Relaxed structures from a DFT study of Te on As's site at the As core of the 90° Shockley partial in GaAs (F-43m)

They can include metastable forms and reference structures, such as a clean host or a free molecule. Learned potentials proposed many of the starting structures, and made any amorphous part.

The defect in the dipole's cell (As287Ga288Te, charge -1), relaxed in r2SCAN:
576
Lattice="19.6274 -19.6999 0.0151 21.968 19.6999 -0.0305 0 0 16.0337" pbc="T T T"
As 20.43 -16.825 0.01
Ga 22.72 -15.994 0.012
As 15.675 -13.531 0.009
As 22.621 -13.538 0.011
Ga 17.998 -12.709 0.013
Ga 24.902 -12.677 0.004
As 10.973 -10.265 0.02
As 17.966 -10.251 0.011
As 24.872 -10.236 0.006
Ga 20.286 -9.434 0.011
As 20.319 -6.978 0.013
As 27.185 -6.997 0.008
Ga 22.635 -6.151 0.01
Ga 29.486 -6.22 0.022
Ga 8.594 -6.117 0.017
Ga 15.698 -6.144 0.005
As 29.496 -3.773 0.022
As 8.502 -3.66 0.018
As 15.825 -3.688 0.001
As 22.748 -3.697 0.016
Ga 3.814 -2.865 0.013
Ga 18.185 -2.873 0.008
Ga 25.062 -2.858 0.002
As 18.523 -0.429 0.009
As 25.376 -0.416 0.004
Ga 1.126 0.419 0.024
Ga 20.843 0.418 -0.003
As 28.119 2.821 0.002
As 35.439 2.827 0
As 21.136 2.867 0.006
As 14.355 2.999 -0.004
Ga 16.639 3.745 0.005
Ga 23.47 3.7 0.005
Ga 37.751 3.713 -0.015
As 30.588 6.073 0.016
As 16.71 6.179 0.006
As 23.579 6.158 0.004
Ga 32.923 6.939 -0.009
Ga 19.003 6.987 0
Ga 25.908 6.976 0.009
As 12.13 9.417 -0.016
As 19.023 9.434 -0.002
As 25.944 9.438 0
Ga 14.43 10.203 0.017
Ga 21.32 10.261 -0.007
Ga 28.27 10.259 0.005
As 14.407 12.641 0.043
As 21.283 12.716 -0.015
As 28.245 12.725 -0.009
Ga 16.691 13.461 -0.02
Ga 23.585 13.543 -0.014
As 23.478 15.998 -0.025
Ga 18.86 16.795 -0.024
Ga 31.825 -3.219 0.139
As 3.463 -0.413 0.081
Ga 7.909 0.4 0.06
Ga 30.52 3.569 0.055
Ga 13.882 0.617 0.275
Te 32.35 -0.605 0.638
Ga 11.639 0.61 1.309
As 34.839 -0.611 1.783
Ga 12.175 -6.052 1.945
As 12.237 -3.57 1.856
As 10.965 2.932 1.9
Ga 8.702 7.014 1.95
As 16.984 -16.814 2.009
Ga 19.288 -15.982 2.016
As 19.169 -13.53 2.014
As 26.044 -13.503 1.993
Ga 14.464 -12.75 2.016
Ga 21.475 -12.712 2.013
As 14.46 -10.266 2.01
As 21.437 -10.258 2.013
As 28.304 -10.256 1.993
Ga 30.616 -9.508 2.004
Ga 9.812 -9.393 2.026
Ga 16.796 -9.436 2.018
Ga 23.739 -9.429 2.014
As 30.606 -7.082 2.01
As 16.834 -6.968 2.024
As 23.764 -6.978 2.014
As 9.826 -6.9 2.016
Ga 19.171 -6.155 2.019
Ga 26.069 -6.166 2.011
As 5.027 -3.669 2.025
As 19.293 -3.697 2.029
As 26.152 -3.711 2.01
Ga 35.131 -3.051 1.992
Ga 21.628 -2.861 2.018
Ga 28.458 -2.917 2.037
Ga 14.68 -2.812 1.985
As 28.666 -0.451 1.965
As 21.914 -0.411 2.024
Ga 17.492 0.404 2.04
Ga 24.249 0.431 1.991
Ga 39.315 0.439 1.974
As 4.237 2.873 2.002
As 17.712 2.861 2.009
As 24.613 2.874 2.014
Ga 34.156 3.565 2.007
Ga 20.015 3.693 2.013
Ga 26.989 3.674 2.015
Ga 6.49 3.756 1.964
Ga 13.208 3.819 1.973
As 20.126 6.15 2.006
As 27.075 6.143 2.014
As 34.09 6.068 1.993
As 13.267 6.238 2.003
Ga 29.426 6.936 2.025
Ga 15.574 6.977 2.009
Ga 22.434 6.984 2.008
As 15.583 9.411 2.015
As 22.471 9.443 2.001
As 29.458 9.427 2.007
Ga 17.872 10.234 2.004
Ga 24.785 10.272 2.002
As 17.837 12.681 1.996
As 24.762 12.733 1.994
Ga 20.122 13.518 1.991
Ga 27.079 13.571 1.998
As 20.017 15.971 1.977
Ga 22.295 16.814 1.979
As 21.99 19.273 1.99
Ga 32.901 -6.322 2.099
Ga 7.347 -2.791 2.065
As 15.202 -0.402 2.066
Ga 4.657 0.426 2.069
As 31.675 2.784 2.125
As 32.871 -3.886 2.202
As 7.037 -0.337 2.207
Ga 30.851 0.477 2.548
As 11.752 -0.362 3.638
Ga 11.19 -2.751 3.917
As 38.13 -0.432 3.911
Ga 35.771 0.434 3.9
Ga 9.854 3.803 3.929
As 9.843 6.234 3.947
As 20.44 -16.822 4.02
Ga 22.731 -15.993 4.024
As 15.676 -13.538 4.015
As 22.617 -13.542 4.018
Ga 17.999 -12.716 4.017
Ga 24.908 -12.719 4.012
As 10.977 -10.261 4.025
As 17.969 -10.258 4.017
As 24.862 -10.274 4.014
Ga 27.158 -9.476 4.004
Ga 13.3 -9.389 4.007
Ga 20.288 -9.44 4.017
As 20.322 -6.984 4.018
As 27.153 -7.044 4.013
As 13.319 -6.9 3.986
Ga 29.464 -6.338 4.014
Ga 22.635 -6.153 4.017
Ga 15.676 -6.111 4.027
Ga 8.672 -6.002 4.027
As 29.443 -3.923 4.012
As 36.251 -3.78 4.021
As 22.748 -3.7 4.018
As 15.769 -3.645 4.039
As 8.7 -3.494 4.033
Ga 3.79 -2.877 4.019
Ga 18.151 -2.854 4.031
Ga 25.061 -2.875 4.014
As 3.456 -0.421 4.023
As 25.304 -0.42 4.016
Ga 1.142 0.424 4.003
Ga 27.605 0.392 3.966
As 28.13 2.826 4.044
As 14.28 2.868 3.963
As 21.141 2.87 4.02
As 35.426 2.864 3.995
As 7.571 2.999 3.994
Ga 16.578 3.673 4.007
Ga 23.472 3.707 4.015
Ga 37.761 3.705 3.977
As 16.682 6.126 4.009
As 23.588 6.168 4.012
Ga 32.933 6.945 4.007
Ga 12.135 7.014 4.007
Ga 18.98 6.955 4.01
Ga 25.919 6.994 4.011
As 12.128 9.44 4.012
As 19.012 9.408 4.005
As 25.965 9.463 4.004
Ga 14.442 10.178 4.028
Ga 21.309 10.246 4.006
Ga 28.297 10.303 4.003
As 21.276 12.702 3.997
As 28.305 12.787 3.996
Ga 16.697 13.47 4.01
Ga 23.576 13.531 3.996
As 23.463 15.985 3.986
Ga 18.866 16.809 3.972
As 18.494 -0.41 4.096
Ga 14.05 0.394 4.055
Ga 20.833 0.42 4.055
Ga 30.549 3.632 4.128
As 30.584 6.113 4.065
As 14.433 12.604 4.059
Ga 31.658 -3.06 4.198
Ga 8.073 0.611 4.293
As 31.115 -0.656 4.757
Ga 10.309 0.601 5.333
As 28.839 -0.62 5.821
As 34.81 -0.478 5.887
Ga 39.267 0.42 5.945
As 10.937 2.925 5.911
As 16.96 -16.825 6.018
Ga 19.272 -15.996 6.023
As 19.159 -13.54 6.025
As 26.042 -13.501 6.031
Ga 14.506 -12.701 6.021
Ga 21.467 -12.722 6.025
As 21.429 -10.266 6.024
As 28.306 -10.258 6.008
As 14.483 -10.233 6.008
Ga 30.61 -9.483 6.033
Ga 9.814 -9.392 6.03
Ga 16.814 -9.423 6.02
Ga 23.731 -9.441 6.017
As 30.602 -7.055 6.041
As 16.851 -6.964 6.016
As 23.752 -6.992 6.023
As 9.826 -6.901 6.029
Ga 19.185 -6.152 6.023
Ga 26.058 -6.199 6.022
Ga 12.172 -6.053 6.011
As 26.118 -3.754 6.026
As 5.002 -3.699 6.015
As 19.311 -3.698 6.022
As 12.225 -3.566 6.01
Ga 28.419 -3.028 6.006
Ga 21.647 -2.864 6.028
Ga 35.084 -2.943 5.995
Ga 7.308 -2.811 6.016
As 21.964 -0.417 6.042
Ga 24.279 0.439 6.039
As 4.232 2.879 6.017
As 17.689 2.86 6.022
As 24.608 2.884 6.026
Ga 13.227 3.713 5.977
Ga 20.006 3.684 6.021
Ga 26.966 3.699 6.022
Ga 34.234 3.695 6.034
Ga 6.496 3.759 6.024
As 20.119 6.144 6.017
As 13.253 6.162 5.997
As 27.069 6.163 6.021
As 34.152 6.158 6.008
Ga 15.557 6.941 6.014
Ga 8.707 7.005 5.969
Ga 22.43 6.975 6.016
Ga 29.409 6.986 6.042
As 15.582 9.378 6.023
As 22.467 9.433 6.01
As 29.45 9.46 6.018
Ga 17.871 10.214 6.009
Ga 24.782 10.258 6.009
As 17.846 12.661 6.004
As 24.752 12.717 6
Ga 20.122 13.525 5.998
Ga 27.067 13.547 5.995
As 20.015 15.983 5.985
Ga 22.296 16.825 5.988
As 21.991 19.285 5.97
Ga 32.903 -6.305 6.062
As 32.876 -3.873 6.111
Ga 14.636 -2.782 6.066
As 6.755 -0.401 6.098
Ga 4.478 0.417 6.059
Ga 17.312 0.416 6.093
As 31.907 2.833 6.115
As 14.919 -0.332 6.21
Ga 32.574 0.447 6.349
As 10.199 -0.387 7.642
Ga 10.813 -2.775 7.917
Ga 35.911 0.367 7.89
Ga 9.869 3.773 7.931
As 20.43 -16.825 8.031
Ga 22.72 -15.994 8.031
As 15.676 -13.535 8.028
As 22.621 -13.537 8.029
Ga 17.997 -12.711 8.032
Ga 24.903 -12.675 8.022
As 17.967 -10.25 8.03
As 10.978 -10.25 8.037
As 24.876 -10.233 8.023
Ga 13.312 -9.415 8.017
Ga 20.288 -9.433 8.03
Ga 27.18 -9.431 8.012
As 20.324 -6.975 8.032
As 27.199 -6.986 8.026
As 13.353 -6.942 7.994
Ga 29.505 -6.2 8.043
Ga 8.594 -6.115 8.035
Ga 15.702 -6.139 8.024
Ga 22.642 -6.149 8.032
As 36.233 -3.79 7.987
As 8.503 -3.659 8.037
As 15.829 -3.684 8.021
As 22.763 -3.69 8.035
As 29.558 -3.748 8.036
Ga 3.813 -2.865 8.031
Ga 18.19 -2.869 8.033
Ga 25.087 -2.863 8.036
As 18.533 -0.426 8.036
As 25.487 -0.419 7.971
As 38.225 -0.437 7.969
Ga 1.119 0.418 8.042
Ga 20.859 0.417 8.037
Ga 27.874 0.42 7.979
As 35.438 2.816 8.011
As 7.626 2.881 8.004
As 21.138 2.868 8.029
As 28.178 2.861 7.996
As 14.354 2.999 8.015
Ga 16.637 3.746 8.025
Ga 23.47 3.702 8.032
Ga 37.746 3.704 8.005
As 30.594 6.119 8.028
As 9.836 6.207 7.968
As 16.709 6.18 8.025
As 23.579 6.16 8.025
Ga 12.133 6.984 7.999
Ga 19.001 6.989 8.021
Ga 25.91 6.974 8.029
Ga 32.935 6.96 8.015
As 12.127 9.416 8.013
As 19.023 9.436 8.02
As 25.945 9.437 8.019
Ga 14.436 10.176 8.021
Ga 21.319 10.264 8.013
Ga 28.268 10.266 8.026
As 14.421 12.604 8.036
As 21.282 12.718 8.006
As 28.245 12.729 8.01
Ga 16.69 13.467 7.995
Ga 23.584 13.544 8.005
As 23.477 15.999 7.995
Ga 18.853 16.8 7.987
As 3.458 -0.414 8.096
Ga 7.91 0.4 8.079
Ga 30.581 3.635 8.072
Ga 31.875 -3.03 8.161
Ga 13.879 0.618 8.296
As 32.413 -0.633 8.537
Ga 11.638 0.611 9.328
As 34.699 -0.612 9.765
As 12.238 -3.568 9.873
As 10.964 2.932 9.918
As 16.976 -16.821 10.029
Ga 19.279 -15.985 10.035
As 19.168 -13.532 10.033
As 26.042 -13.502 10.011
Ga 14.463 -12.749 10.033
Ga 21.474 -12.711 10.032
As 14.464 -10.264 10.028
As 21.441 -10.256 10.031
As 28.3 -10.252 10.014
Ga 30.604 -9.492 10.029
Ga 9.814 -9.389 10.046
Ga 16.798 -9.433 10.036
Ga 23.743 -9.423 10.032
As 30.595 -7.066 10.042
As 16.84 -6.965 10.042
As 23.775 -6.972 10.033
As 9.827 -6.897 10.034
Ga 19.179 -6.151 10.039
Ga 26.081 -6.153 10.03
Ga 12.176 -6.05 9.963
As 5.026 -3.668 10.044
As 19.31 -3.691 10.047
As 26.184 -3.7 10.037
Ga 35.091 -3.03 10
Ga 21.651 -2.856 10.041
Ga 28.497 -2.904 10.048
Ga 14.681 -2.81 10.003
As 28.772 -0.451 10.045
As 21.993 -0.41 10.034
Ga 24.368 0.417 10.019
Ga 39.284 0.426 9.99
As 4.236 2.874 10.02
As 17.712 2.865 10.029
As 24.638 2.87 10.024
Ga 34.133 3.557 10.011
Ga 20.015 3.696 10.033
Ga 27.012 3.659 10.041
Ga 6.489 3.757 9.982
Ga 13.207 3.82 9.992
As 27.087 6.134 10.025
As 34.096 6.066 10.007
As 13.267 6.239 10.023
As 20.125 6.152 10.026
Ga 29.432 6.948 10.047
Ga 8.699 7.017 9.969
Ga 15.573 6.979 10.029
Ga 22.434 6.985 10.028
As 15.581 9.413 10.035
As 22.471 9.444 10.02
As 29.459 9.435 10.026
Ga 17.867 10.243 10.022
Ga 24.785 10.272 10.02
As 17.829 12.691 10.016
As 24.761 12.733 10.012
Ga 20.114 13.524 10.008
Ga 27.078 13.571 10.018
As 20.005 15.976 9.995
Ga 22.284 16.816 9.995
As 21.97 19.274 9.999
Ga 32.904 -6.358 10.067
As 32.879 -3.961 10.142
Ga 7.346 -2.79 10.083
As 15.202 -0.4 10.084
Ga 4.653 0.426 10.085
Ga 17.492 0.408 10.06
As 31.686 2.777 10.094
As 7.035 -0.337 10.224
Ga 31.045 0.38 10.254
As 11.75 -0.362 11.655
Ga 11.188 -2.751 11.934
As 38.115 -0.428 11.943
Ga 35.711 0.37 11.89
Ga 9.854 3.805 11.946
As 20.438 -16.821 12.036
Ga 22.73 -15.989 12.041
As 15.669 -13.552 12.032
As 22.621 -13.537 12.036
Ga 17.991 -12.722 12.034
Ga 24.912 -12.707 12.03
As 10.979 -10.266 12.042
As 17.969 -10.261 12.034
As 24.874 -10.258 12.032
Ga 13.3 -9.39 12.023
Ga 20.289 -9.438 12.035
Ga 27.169 -9.445 12.023
As 20.332 -6.981 12.036
As 27.179 -7.006 12.035
As 13.321 -6.9 12.003
Ga 29.478 -6.228 12.042
Ga 15.677 -6.111 12.043
Ga 22.647 -6.144 12.037
Ga 8.672 -6.003 12.045
As 36.228 -3.753 12.034
As 22.777 -3.691 12.038
As 8.698 -3.494 12.05
Ga 3.785 -2.876 12.035
Ga 18.157 -2.852 12.044
As 32.281 -0.693 11.972
As 3.448 -0.42 12.036
As 25.435 -0.415 12.05
Ga 1.132 0.423 12.012
As 35.397 2.827 11.999
As 14.28 2.868 11.979
As 21.151 2.868 12.031
As 7.571 3 12.011
Ga 16.576 3.679 12.025
Ga 23.486 3.698 12.03
Ga 37.729 3.685 11.993
As 16.679 6.134 12.031
As 9.844 6.236 11.963
As 23.594 6.162 12.024
Ga 32.935 6.938 12.02
Ga 12.134 7.021 12.024
Ga 18.978 6.959 12.027
Ga 25.925 6.986 12.024
As 12.127 9.447 12.028
As 19.009 9.412 12.021
As 25.967 9.457 12.019
Ga 14.441 10.191 12.047
Ga 21.306 10.25 12.022
Ga 28.299 10.299 12.025
As 21.271 12.705 12.013
As 28.305 12.785 12.015
Ga 16.682 13.496 12.024
Ga 23.571 13.532 12.012
As 23.457 15.987 12.001
Ga 18.851 16.823 11.99
As 29.488 -3.8 12.069
As 15.774 -3.645 12.053
Ga 31.755 -3.021 12.106
Ga 25.099 -2.856 12.051
As 18.512 -0.409 12.101
Ga 14.048 0.395 12.07
Ga 20.86 0.416 12.053
As 28.148 2.824 12.066
Ga 30.545 3.61 12.101
As 30.592 6.099 12.07
As 14.423 12.615 12.064
Ga 27.805 0.359 12.162
Ga 8.072 0.612 12.309
Ga 10.308 0.602 13.35
Ga 39.277 0.417 13.948
As 10.937 2.926 13.927
As 16.954 -16.828 14.031
Ga 19.265 -15.995 14.038
As 19.16 -13.539 14.041
As 26.043 -13.498 14.047
Ga 14.493 -12.715 14.033
Ga 21.468 -12.717 14.041
As 21.435 -10.26 14.041
As 28.308 -10.251 14.023
As 14.477 -10.244 14.023
Ga 30.608 -9.466 14.043
Ga 9.814 -9.398 14.045
Ga 16.809 -9.429 14.035
Ga 23.738 -9.425 14.033
As 16.85 -6.969 14.031
As 23.77 -6.974 14.041
As 9.825 -6.905 14.046
Ga 19.184 -6.154 14.036
Ga 26.077 -6.153 14.039
Ga 12.171 -6.055 14.027
As 5.001 -3.699 14.03
As 19.312 -3.7 14.034
As 12.225 -3.568 14.026
Ga 21.649 -2.865 14.036
Ga 35.087 -2.905 14.028
Ga 7.306 -2.811 14.032
Ga 28.461 -2.801 14.047
As 21.971 -0.419 14.043
As 34.82 -0.447 13.992
Ga 24.293 0.424 14.03
As 4.233 2.88 14.033
As 17.691 2.859 14.034
As 24.617 2.875 14.039
Ga 13.228 3.714 13.992
Ga 20.01 3.682 14.03
Ga 26.978 3.7 14.041
Ga 34.208 3.652 14.036
Ga 6.496 3.761 14.039
As 20.121 6.143 14.03
As 34.141 6.128 14.024
As 13.254 6.163 14.011
As 27.07 6.162 14.037
Ga 8.707 7.01 13.984
Ga 15.553 6.955 14.035
Ga 22.433 6.972 14.027
As 15.575 9.395 14.049
As 22.468 9.432 14.023
As 29.454 9.444 14.035
Ga 17.867 10.221 14.024
Ga 24.782 10.256 14.022
As 17.838 12.668 14.014
As 24.751 12.715 14.014
Ga 20.116 13.528 14.015
Ga 27.066 13.546 14.012
As 20.009 15.985 13.998
Ga 22.29 16.825 14.005
As 21.998 19.286 13.991
As 30.601 -7.036 14.051
Ga 32.904 -6.289 14.078
As 32.88 -3.86 14.096
As 26.183 -3.708 14.055
Ga 14.636 -2.783 14.079
As 29.085 -0.46 14.071
As 6.753 -0.401 14.113
Ga 4.475 0.417 14.072
Ga 17.316 0.415 14.097
Ga 32.406 0.407 14.051
As 31.857 2.811 14.109
Ga 29.417 6.963 14.054
As 14.922 -0.333 14.221
As 10.198 -0.387 15.657
Ga 10.813 -2.776 15.932
Ga 27.733 0.364 15.886
Ga 35.988 0.408 15.907
Ga 9.87 3.774 15.947
Ga 13.306 -9.424 16.031
Ga 27.175 -9.439 16.028
As 13.349 -6.949 16.01
As 36.238 -3.798 16.001
As 38.272 -0.437 15.998
As 7.627 2.882 16.019
As 9.838 6.209 15.982
Ga 12.136 6.985 16.011
